Relaxed point defects in Zn2Ti3O8 (P63mc)

Each is one defect in a periodic cell, named by the atoms that it adds and removes. Nearby atoms may have rearranged, and its site needn't be the most stable one. Unless it was free, the lattice is the bulk crystal's, which may come from another functional.

One interstitial H atom (HO48Ti18Zn12, charge -1), relaxed in r2SCAN:
79
Lattice="-8.8744 -5.1236 0 0 -10.2472 0 -5.9162 0 9.3368" pbc="T T T"
Zn -0.022 -6.807 0.01
Zn -2.939 -1.744 0.042
O -7.519 -7.763 0.401
O -4.266 -7.79 0.439
O -1.633 -7.803 0.439
O -5.918 -4.926 0.442
O -4.615 -2.638 0.444
O -7.249 -12.873 0.472
O -8.869 -10.063 0.543
O -2.936 -10.09 0.474
O -1.308 -2.659 0.549
O -5.882 -10.254 0.582
O -8.86 -5.096 0.584
O -2.922 -5.107 0.655
Ti -5.914 -11.909 1.625
Ti -7.337 -9.404 1.551
Ti -4.456 -9.413 1.615
Ti -1.439 -9.421 1.622
Ti -8.844 -6.781 1.555
Ti -2.945 -6.77 1.564
Ti -7.424 -4.274 1.617
Ti -4.38 -4.299 1.564
Ti -1.478 -4.271 1.928
O -10.369 -11.235 2.54
O -5.868 -8.569 2.526
O -4.398 -5.96 2.534
O -7.39 -5.926 2.526
O -3.078 -3.37 2.537
O -8.866 -13.713 2.561
O -7.331 -11.057 2.56
O -4.473 -11.072 2.558
O -2.949 -8.561 2.647
O -8.653 -8.419 2.619
O -10.277 -5.951 2.558
O -5.927 -3.405 2.648
Zn -8.838 -11.978 3.63
H -10.307 -9.37 3.619
Zn -5.913 -6.834 3.582
Zn -2.962 -1.669 3.622
Zn -8.951 -8.587 4.596
Zn -2.962 -8.53 4.641
Zn -5.913 -3.426 4.643
O -4.608 -7.6 5.136
O -5.927 -5.314 5.139
O -10.205 -12.727 5.171
O -8.855 -10.463 5.192
O -10.532 -7.564 5.178
O -7.282 -7.619 5.152
O -11.849 -5.291 5.154
O -7.548 -2.491 5.16
O -4.296 -2.473 5.167
O -5.927 -10.266 5.286
O -11.841 -10.249 5.288
O -8.886 -5.124 5.28
Ti -10.399 -11.094 6.3
Ti -7.369 -11.093 6.322
Ti -11.847 -8.584 6.298
Ti -5.933 -8.59 6.267
Ti -10.334 -5.954 6.299
Ti -7.454 -5.984 6.269
Ti -4.425 -5.958 6.291
Ti -8.874 -3.468 6.313
Ti -4.489 -0.841 6.312
O -13.368 -14.535 7.222
O -11.854 -11.914 7.221
O -13.296 -9.424 7.227
O -10.403 -9.419 7.226
O -7.355 -9.425 7.233
O -8.889 -6.783 7.232
O -10.324 -4.288 7.236
O -7.443 -4.313 7.232
O -11.841 -6.825 7.331
O -5.931 -6.835 7.321
O -5.921 -1.678 7.25
O -8.878 -11.972 7.354
Zn -11.854 -13.646 8.286
Zn -8.87 -8.557 8.279
Zn -5.965 -3.454 8.334
Zn -11.804 -6.816 9.33

One interstitial H atom (HO128Ti48Zn32, charge +1), loosely relaxed in r2SCAN:
209
Lattice="0 -10.2472 -9.3368 0 -10.2472 9.3368 -11.8325 0 -9.3368" pbc="T T T"
O -10.406 -11.071 -16.11
Zn -11.796 -6.857 -15.017
Zn -8.874 -8.538 -14.004
O -10.201 -12.72 -13.519
O -8.879 -10.427 -13.52
O -10.507 -7.598 -13.504
O -5.923 -10.249 -13.394
Ti -8.873 -13.705 -12.382
Ti -10.391 -11.081 -12.38
Ti -7.365 -11.081 -12.376
Ti -5.921 -8.583 -12.386
Ti -10.316 -5.95 -12.367
O -5.918 -11.918 -11.451
O -10.309 -14.547 -11.435
O -10.395 -9.421 -11.434
O -7.359 -9.417 -11.444
O -4.484 -9.426 -11.448
O -8.87 -6.784 -11.441
O -10.314 -4.289 -11.431
O -11.831 -17.083 -11.338
O -8.88 -11.959 -11.339
Zn -11.812 -13.653 -10.413
Zn -5.909 -13.667 -10.399
Zn -8.877 -8.536 -10.393
Zn -11.821 -17.09 -9.354
Zn -5.98 -6.808 -9.356
Zn -8.907 -11.965 -9.34
Zn -2.966 -11.935 -9.347
O -10.2 -18.022 -8.855
O -5.932 -15.186 -8.859
O -10.549 -12.917 -8.858
O -7.263 -12.899 -8.856
O -4.603 -12.892 -8.861
O -2.965 -10.033 -8.861
O -7.575 -7.778 -8.856
O -4.326 -7.757 -8.868
O -8.888 -10.073 -8.848
O -10.207 -7.767 -8.848
O -5.92 -4.936 -8.847
O -10.521 -2.637 -8.848
O -8.905 -15.364 -8.716
O -5.923 -10.254 -8.724
O -0.024 -10.229 -8.713
O -8.887 -5.113 -8.719
Ti -3.075 -6.833 -7.827
Ti -10.398 -19.661 -7.711
Ti -8.885 -17.036 -7.715
Ti -10.336 -14.54 -7.673
Ti -7.444 -14.549 -7.721
Ti -4.411 -14.532 -7.715
Ti -11.804 -11.88 -7.673
Ti -5.955 -11.931 -7.732
Ti -0.011 -11.904 -7.715
Ti -4.49 -9.463 -7.679
Ti -10.398 -9.378 -7.721
Ti -7.371 -9.417 -7.718
Ti -1.454 -9.4 -7.677
Ti -8.879 -6.775 -7.7
Ti -10.335 -4.281 -7.707
Ti -7.449 -4.277 -7.712
O -10.332 -16.206 -6.762
O -7.446 -16.199 -6.778
O -4.41 -16.193 -6.777
O -8.898 -13.707 -6.773
O -2.975 -13.7 -6.775
O -10.392 -11.07 -6.766
O -7.37 -11.081 -6.779
O -4.489 -11.091 -6.773
O -1.459 -11.058 -6.768
O -5.923 -8.588 -6.781
O -0.009 -8.569 -6.765
O -4.409 -5.951 -6.777
O -10.326 -5.946 -6.773
O -7.439 -5.949 -6.778
O -8.884 -3.452 -6.774
O -8.886 -18.78 -6.673
O -5.936 -13.661 -6.68
O -8.881 -8.534 -6.675
O -2.993 -8.521 -6.683
O -5.923 -3.41 -6.671
O -1.629 -5.896 -6.563
H -2.14 -5.601 -5.775
Zn -5.918 -17.076 -5.716
Zn -8.867 -11.958 -5.704
Zn -2.961 -11.966 -5.706
Zn -5.928 -6.841 -5.722
Zn -8.881 -1.705 -5.714
Zn -11.827 -13.666 -4.668
Zn -5.916 -13.661 -4.672
Zn -0.002 -13.661 -4.666
Zn -8.873 -8.538 -4.67
Zn -2.952 -8.538 -4.671
Zn -5.921 -3.41 -4.663
O -7.241 -17.84 -4.188
O -4.593 -17.841 -4.181
O -5.913 -15.549 -4.184
O -0.004 -15.549 -4.177
O -10.197 -12.72 -4.185
O -7.551 -12.72 -4.182
O -4.281 -12.723 -4.182
O -1.638 -12.722 -4.179
O -8.877 -10.426 -4.182
O -2.96 -10.427 -4.19
O -10.51 -7.596 -4.186
O -7.237 -7.595 -4.191
O -4.589 -7.594 -4.193
O -1.328 -7.591 -4.163
O -5.914 -5.302 -4.194
O -0.007 -5.302 -4.161
O -7.557 -2.471 -4.186
O -4.279 -2.475 -4.195
O -8.881 -15.368 -4.05
O -5.921 -10.247 -4.058
O -8.877 -5.123 -4.056
O -2.927 -5.14 -4.083
O -2.954 -15.374 -4.041
O -0.004 -10.241 -4.049
Ti -4.479 -11.079 -3.05
Ti -4.404 -5.962 -3.064
Ti -2.955 -3.455 -3.055
Ti -4.479 -0.837 -3.052
Ti -7.432 -16.201 -3.049
Ti -4.403 -16.207 -3.037
Ti -1.514 -16.207 -3.03
Ti -8.875 -13.702 -3.034
Ti -2.959 -13.707 -3.033
Ti -10.391 -11.083 -3.041
Ti -7.363 -11.081 -3.042
Ti -1.449 -11.078 -3.044
Ti -11.829 -8.582 -3.048
Ti -5.918 -8.582 -3.044
Ti -0.005 -8.586 -3.027
Ti -10.317 -5.958 -3.047
Ti -7.431 -5.957 -3.046
Ti -1.502 -5.966 -2.977
O -2.959 -17.045 -2.092
O -7.434 -14.54 -2.105
O -4.399 -14.543 -2.099
O -1.515 -14.54 -2.087
O -5.917 -11.908 -2.108
O -0.005 -11.907 -2.109
O -10.393 -9.418 -2.107
O -7.355 -9.413 -2.107
O -4.478 -9.416 -2.111
O -1.447 -9.419 -2.098
O -8.871 -6.789 -2.113
O -2.969 -6.779 -2.094
O -7.431 -4.295 -2.11
O -4.392 -4.298 -2.133
O -1.531 -4.29 -2.089
O -5.921 -17.081 -2.007
O -8.877 -11.954 -2.002
O -2.964 -11.954 -2.007
O -5.91 -6.829 -2.014
O 0.001 -6.832 -1.981
O -2.96 -1.714 -2.013
Zn -2.959 -18.818 -1.08
Zn -5.92 -13.656 -1.053
Zn -8.874 -8.537 -1.055
Zn -2.97 -8.533 -1.048
Zn -0.006 -3.403 -1.045
Zn -8.878 -11.952 0
Zn -3.007 -11.913 -0.02
Zn -5.918 -6.831 -0.01
Zn -0.012 -6.819 0.026
O -1.64 -17.96 0.534
O -0.058 -15.226 0.539
O -7.245 -12.893 0.485
O -4.599 -12.901 0.489
O -1.364 -12.876 0.473
O -8.886 -10.063 0.489
O -2.966 -10.05 0.486
O -7.559 -7.767 0.485
O -4.289 -7.768 0.488
O -1.643 -7.768 0.491
O -0.012 -4.929 0.488
O -1.338 -2.635 0.49
O -2.955 -15.374 0.614
O -5.925 -10.237 0.617
O 0 -10.243 0.621
O -2.968 -5.115 0.614
Ti -1.537 -14.424 1.513
Ti -4.428 -14.524 1.643
Ti -5.927 -11.898 1.627
Ti -7.369 -9.405 1.626
Ti -4.483 -9.402 1.637
Ti -1.453 -9.406 1.626
Ti -2.968 -6.78 1.629
Ti -1.529 -4.28 1.631
O -2.968 -13.707 2.562
O -7.365 -11.072 2.562
O -4.481 -11.074 2.559
O -1.443 -11.076 2.562
O -5.927 -8.578 2.566
O -0.009 -8.575 2.564
O -1.527 -5.944 2.564
O -0.034 -13.649 2.658
O -2.964 -8.531 2.667
O -0.014 -3.402 2.666
Zn -2.959 -11.948 3.617
Zn -0.009 -6.826 3.626
Zn -2.957 -8.535 4.67
O -1.634 -12.725 5.147
O -2.957 -10.427 5.15
O -1.325 -7.593 5.158
O -0.001 -10.246 5.282
Ti -1.445 -11.081 6.289
O -0.004 -11.913 7.227
O -1.435 -9.422 7.235

One O vacancy (O47Ti18Zn12, charge +2), loosely relaxed in r2SCAN:
77
Lattice="-8.8744 -5.1236 0 0 -10.2472 0 -5.9162 0 9.3368" pbc="T T T"
Zn -8.882 -11.956 0.071
Zn -5.921 -6.833 0.086
O -2.961 -10.05 0.446
O -4.612 -2.661 0.444
O -1.31 -2.665 0.447
O -7.239 -12.894 0.487
O -8.888 -10.067 0.489
O -7.566 -7.775 0.482
O -4.283 -7.79 0.481
O -1.639 -7.786 0.488
O -5.912 -4.937 0.48
Zn -2.959 -1.71 0.52
O -5.929 -10.244 0.617
O -8.869 -5.119 0.618
O -2.963 -5.138 0.619
Ti -5.936 -11.911 1.625
Ti -7.362 -9.408 1.605
Ti -4.489 -9.401 1.635
Ti -1.434 -9.403 1.625
Ti -8.856 -6.786 1.635
Ti -2.968 -6.798 1.608
Ti -7.425 -4.294 1.606
Ti -4.412 -4.312 1.632
Ti -1.512 -4.309 1.628
O -4.434 -11.107 2.515
O -10.354 -5.979 2.52
O -2.962 -3.416 2.518
O -8.875 -13.722 2.581
O -10.407 -11.078 2.583
O -7.348 -11.073 2.582
O -5.92 -8.58 2.565
O -7.43 -5.959 2.565
O -4.406 -5.96 2.566
O -8.879 -8.542 2.668
O -2.961 -8.547 2.671
O -5.917 -3.416 2.669
Zn -8.876 -11.958 3.555
Zn -5.92 -6.833 3.633
Zn -2.958 -1.71 3.668
Zn -2.984 -8.553 4.66
Zn -8.873 -8.513 4.658
Zn -5.897 -3.425 4.659
O -10.187 -12.711 5.165
O -7.569 -12.707 5.162
O -8.876 -10.442 5.164
O -11.936 -10.184 5.204
O -5.811 -10.189 5.201
O -10.516 -7.596 5.191
O -7.235 -7.594 5.185
O -4.599 -7.588 5.184
O -11.829 -5.308 5.194
O -5.924 -5.305 5.186
O -8.877 -5.241 5.204
O -4.282 -2.462 5.192
Ti -10.547 -10.994 6.041
Ti -7.207 -10.985 6.044
Ti -8.873 -3.635 6.044
Ti -5.859 -8.541 6.348
Ti -7.429 -6.028 6.347
Ti -4.471 -5.924 6.347
Ti -11.878 -8.541 6.359
Ti -10.33 -6.015 6.358
Ti -4.421 -0.815 6.358
O -11.802 -11.867 7.151
O -10.414 -9.471 7.159
O -7.342 -9.463 7.154
O -10.262 -4.276 7.159
O -7.49 -4.28 7.154
O -5.959 -1.62 7.161
O -13.329 -14.524 7.273
O -13.301 -9.398 7.271
O -8.877 -6.815 7.274
O -11.834 -6.829 7.381
O -5.918 -6.831 7.373
Zn -11.765 -13.616 8.271
Zn -8.874 -8.624 8.273
Zn -5.992 -3.377 8.276

One O vacancy (O47Ti18Zn12), loosely relaxed in r2SCAN:
77
Lattice="-8.8744 -5.1236 0 0 -10.2472 0 -5.9162 0 9.3368" pbc="T T T"
Zn -2.958 -1.716 0.01
O -7.238 -12.906 0.477
O -8.874 -10.075 0.475
O -2.955 -10.071 0.463
O -7.548 -7.782 0.473
O -4.278 -7.777 0.479
O -1.629 -7.775 0.479
O -5.907 -4.953 0.501
O -4.586 -2.663 0.488
O -1.325 -2.664 0.483
O -5.912 -10.255 0.607
O -8.868 -5.132 0.607
O -2.958 -5.13 0.634
Ti -5.91 -11.927 1.631
Ti -7.357 -9.426 1.614
Ti -4.473 -9.416 1.615
Ti -1.434 -9.419 1.611
Ti -8.872 -6.794 1.615
Ti -2.938 -6.791 1.631
Ti -7.419 -4.293 1.636
Ti -1.511 -4.305 1.63
Ti -4.412 -4.294 1.685
O -10.313 -5.959 2.549
O -8.868 -13.712 2.56
O -10.37 -11.095 2.567
O -7.35 -11.09 2.559
O -4.469 -11.079 2.555
O -5.915 -8.594 2.552
O -7.437 -5.967 2.562
O -4.386 -5.97 2.58
O -2.948 -3.467 2.577
O -2.95 -8.554 2.656
O -8.865 -8.55 2.659
O -5.929 -3.412 2.679
Zn -5.922 -6.833 3.599
Zn -2.967 -1.708 3.601
Zn -8.799 -12 3.677
Zn -11.8 -13.669 4.648
Zn -8.856 -8.563 4.652
Zn -6.331 -3.176 4.787
O -10.138 -12.746 5.144
O -8.818 -10.464 5.146
O -10.507 -7.606 5.123
O -7.231 -7.594 5.137
O -4.578 -7.593 5.122
O -11.827 -5.31 5.141
O -5.928 -5.258 5.162
O -4.33 -2.48 5.162
O -11.822 -10.254 5.251
O -5.917 -10.241 5.292
O -8.879 -5.126 5.285
Ti -4.433 -5.914 6.247
Ti -10.412 -11.087 6.28
Ti -11.862 -8.581 6.254
Ti -5.84 -8.562 6.276
Ti -10.31 -6.007 6.272
Ti -7.421 -5.964 6.251
Ti -4.473 -0.865 6.257
Ti -7.362 -11.001 6.375
Ti -8.921 -3.499 6.378
O -13.328 -14.535 7.214
O -11.82 -11.918 7.194
O -13.26 -9.42 7.229
O -10.383 -9.427 7.19
O -7.331 -9.378 7.25
O -8.872 -6.807 7.209
O -7.435 -4.293 7.232
O -5.925 -1.658 7.234
O -8.828 -11.983 7.306
O -11.827 -6.853 7.315
O -5.894 -6.82 7.313
O -10.328 -4.324 7.253
Zn -11.848 -13.659 8.311
Zn -8.9 -8.523 8.297
Zn -5.918 -3.415 8.291
Zn -11.827 -6.831 9.327
Zn -5.909 -6.836 9.323

One O vacancy (O47Ti18Zn12, charge +1, atomic moments summing to 0.6 μB), loosely relaxed in r2SCAN:
77
Lattice="-8.8744 -5.1236 0 0 -10.2472 0 -5.9162 0 9.3368" pbc="T T T"
Zn -2.979 -11.945 0.026
O -7.259 -12.898 0.481
O -8.894 -10.066 0.471
O -2.975 -10.057 0.479
O -7.571 -7.77 0.474
O -4.3 -7.769 0.481
O -1.647 -7.763 0.492
O -5.939 -4.942 0.491
O -4.615 -2.644 0.475
O -1.342 -2.646 0.479
O -5.934 -10.246 0.615
O -8.889 -5.113 0.623
O -2.983 -5.117 0.61
Ti -5.935 -11.91 1.626
Ti -7.381 -9.412 1.609
Ti -4.492 -9.408 1.636
Ti -1.46 -9.405 1.623
Ti -8.886 -6.782 1.629
Ti -2.979 -6.78 1.621
Ti -7.445 -4.282 1.638
Ti -4.428 -4.284 1.63
Ti -1.539 -4.273 1.607
O -8.886 -13.698 2.578
O -10.422 -11.062 2.564
O -7.378 -11.081 2.565
O -4.496 -11.07 2.565
O -5.939 -8.581 2.559
O -7.456 -5.953 2.568
O -10.33 -5.948 2.563
O -4.412 -5.944 2.566
O -2.979 -3.453 2.556
O -8.89 -8.544 2.657
O -2.972 -8.534 2.667
O -5.939 -3.405 2.68
Zn -8.926 -11.926 3.562
Zn -5.927 -6.831 3.589
Zn -2.968 -1.705 3.588
Zn -11.764 -13.68 4.648
Zn -8.824 -8.593 4.638
Zn -5.908 -3.418 4.667
O -10.083 -12.764 5.141
O -8.775 -10.504 5.139
O -10.471 -7.629 5.142
O -7.223 -7.598 5.146
O -4.546 -7.611 5.141
O -5.891 -5.308 5.138
O -4.264 -2.485 5.137
O -11.818 -5.315 5.151
O -11.799 -10.266 5.266
O -5.923 -10.235 5.302
O -8.887 -5.123 5.304
Ti -10.311 -6.047 6.248
Ti -10.384 -11.096 6.276
Ti -11.821 -8.597 6.292
Ti -5.819 -8.545 6.252
Ti -7.426 -5.967 6.264
Ti -4.398 -5.943 6.287
Ti -4.472 -0.849 6.264
Ti -7.362 -10.946 6.436
Ti -8.975 -3.521 6.441
O -13.327 -14.556 7.219
O -11.791 -11.935 7.194
O -13.251 -9.424 7.223
O -10.35 -9.446 7.197
O -8.851 -6.799 7.219
O -7.406 -4.27 7.184
O -5.928 -1.697 7.182
O -8.82 -11.984 7.316
O -7.316 -9.365 7.293
O -11.821 -6.867 7.315
O -5.877 -6.823 7.315
O -10.33 -4.349 7.293
Zn -11.87 -13.666 8.321
Zn -8.9 -8.507 8.322
Zn -5.922 -3.41 8.292
Zn -11.85 -6.823 9.329
Zn -5.931 -6.83 9.325

One interstitial Ag atom (AgO48Ti18Zn12, charge +1), loosely relaxed in r2SCAN:
79
Lattice="-8.8744 -5.1236 0 0 -10.2472 0 -5.9162 0 9.3368" pbc="T T T"
Zn -8.881 -11.946 0.015
Zn -2.954 -11.888 0.007
Zn -5.896 -6.824 0.007
O -7.244 -12.911 0.472
O -8.936 -10.058 0.515
O -2.951 -10.025 0.484
O -7.547 -7.77 0.465
O -5.846 -4.944 0.534
O -4.58 -2.65 0.496
O -1.339 -2.653 0.511
O -5.901 -10.236 0.587
O -4.265 -7.741 0.558
O -1.637 -7.738 0.573
O -8.874 -5.118 0.607
O -2.962 -5.227 0.869
Ti -5.866 -11.91 1.583
Ti -7.355 -9.434 1.587
Ti -4.49 -9.393 1.64
Ti -1.439 -9.446 1.637
Ti -8.852 -6.785 1.606
Ti -7.448 -4.271 1.627
Ti -2.914 -6.856 1.806
Ti -4.46 -4.362 1.818
Ti -1.492 -4.273 1.79
O -7.34 -11.071 2.514
O -7.426 -5.953 2.546
O -8.864 -13.717 2.578
O -4.479 -11.076 2.552
O -5.934 -8.596 2.564
O -10.298 -5.964 2.564
O -2.973 -3.446 2.628
O -10.37 -11.058 2.697
O -2.957 -8.599 2.719
O -8.849 -8.529 2.684
O -4.4 -5.985 2.722
O -5.933 -3.404 2.69
Zn -8.804 -11.892 3.574
Zn -5.962 -6.874 3.637
Zn -2.975 -1.682 3.611
Zn -11.843 -13.676 4.727
Zn -8.863 -8.515 4.681
Zn -5.916 -3.414 4.697
O -10.21 -12.642 5.055
O -7.54 -12.64 5.052
O -10.51 -7.582 5.145
O -11.884 -5.33 5.098
O -5.878 -5.312 5.12
O -8.864 -10.381 5.182
O -7.234 -7.577 5.156
O -4.588 -7.605 5.198
O -8.871 -5.137 5.202
O -4.294 -2.475 5.185
O -11.829 -10.21 5.297
O -5.924 -10.21 5.305
Ti -8.882 -3.407 5.965
Ti -10.354 -5.967 6.215
Ti -7.4 -5.958 6.242
Ti -10.377 -11.027 6.324
Ti -7.387 -11.012 6.342
Ti -11.853 -8.565 6.328
Ti -5.881 -8.568 6.34
Ti -4.384 -5.943 6.279
Ti -4.506 -0.837 6.284
O -10.486 -4.195 6.968
O -7.295 -4.194 6.999
O -11.819 -11.885 7.229
O -8.879 -6.71 7.236
O -5.937 -1.642 7.233
O -13.363 -14.547 7.266
O -8.877 -11.955 7.287
O -13.26 -9.412 7.256
O -10.386 -9.382 7.256
O -7.366 -9.376 7.269
O -11.814 -6.8 7.332
O -5.933 -6.796 7.341
Zn -11.87 -13.63 8.294
Zn -8.877 -8.456 8.33
Zn -5.886 -3.383 8.294
Ag -8.91 -4.232 8.448

One interstitial Ag atom (AgO48Ti18Zn12, charge +2, atomic moments summing to 0.9 μB), loosely relaxed in r2SCAN:
79
Lattice="-8.8744 -5.1236 0 0 -10.2472 0 -5.9162 0 9.3368" pbc="T T T"
Zn -8.858 -11.943 0.011
O -7.17 -12.858 0.347
O -2.986 -10.072 0.393
O -1.683 -7.728 0.361
O -5.875 -4.963 0.39
O -8.862 -10.051 0.484
O -7.547 -7.759 0.481
O -4.296 -7.793 0.487
O -8.867 -5.153 0.486
O -4.577 -2.655 0.479
O -1.33 -2.62 0.493
O -5.909 -10.215 0.615
O -2.952 -5.092 0.607
Ti -1.495 -9.398 1.317
Ti -7.347 -4.288 1.31
Ti -5.86 -11.895 1.597
Ti -7.356 -9.445 1.628
Ti -8.867 -6.829 1.552
Ti -2.983 -6.768 1.595
Ti -1.51 -4.298 1.617
Ti -4.502 -9.355 1.681
Ti -4.364 -4.248 1.656
O -8.865 -13.468 2.179
O -10.405 -11.067 2.542
O -7.327 -11.08 2.547
O -4.444 -11.07 2.538
O -7.439 -5.866 2.507
O -4.41 -5.948 2.534
O -10.277 -5.838 2.526
O -5.926 -8.564 2.588
O -2.914 -8.544 2.59
O -5.95 -3.43 2.586
O -2.945 -3.441 2.571
O -8.868 -8.509 2.652
Zn -8.868 -11.836 3.588
Zn -5.953 -6.781 3.622
Zn -2.905 -1.66 3.605
Ag -8.832 -4.42 3.757
Zn -2.969 -8.563 4.611
Zn -5.91 -3.448 4.617
Zn -8.875 -8.54 4.66
O -10.182 -12.793 5.122
O -8.853 -10.45 5.106
O -4.612 -7.635 5.1
O -7.61 -2.627 5.128
O -4.282 -2.486 5.09
O -11.849 -10.279 5.216
O -5.925 -10.29 5.246
O -10.496 -7.586 5.156
O -7.27 -7.595 5.207
O -11.786 -5.314 5.17
O -5.962 -5.327 5.168
O -8.866 -5.265 5.504
Ti -10.453 -11.192 6.201
Ti -11.759 -8.621 6.222
Ti -5.802 -8.625 6.243
Ti -4.541 -0.953 6.243
Ti -7.407 -11.012 6.28
Ti -4.459 -5.901 6.252
Ti -10.432 -5.952 6.422
Ti -7.452 -6.151 6.475
Ti -8.761 -3.47 6.51
O -13.338 -14.606 7.196
O -11.851 -11.927 7.161
O -10.398 -9.484 7.155
O -13.257 -9.424 7.189
O -7.35 -9.445 7.211
O -5.957 -1.715 7.185
O -8.877 -11.965 7.323
O -11.878 -6.896 7.328
O -5.864 -6.89 7.341
O -8.936 -6.828 7.349
O -10.303 -4.293 7.298
O -7.41 -4.365 7.355
Zn -11.829 -13.624 8.201
Zn -8.956 -8.604 8.224
Zn -5.858 -3.428 8.272
Zn -8.887 -11.967 9.318
Zn -11.822 -6.873 9.313
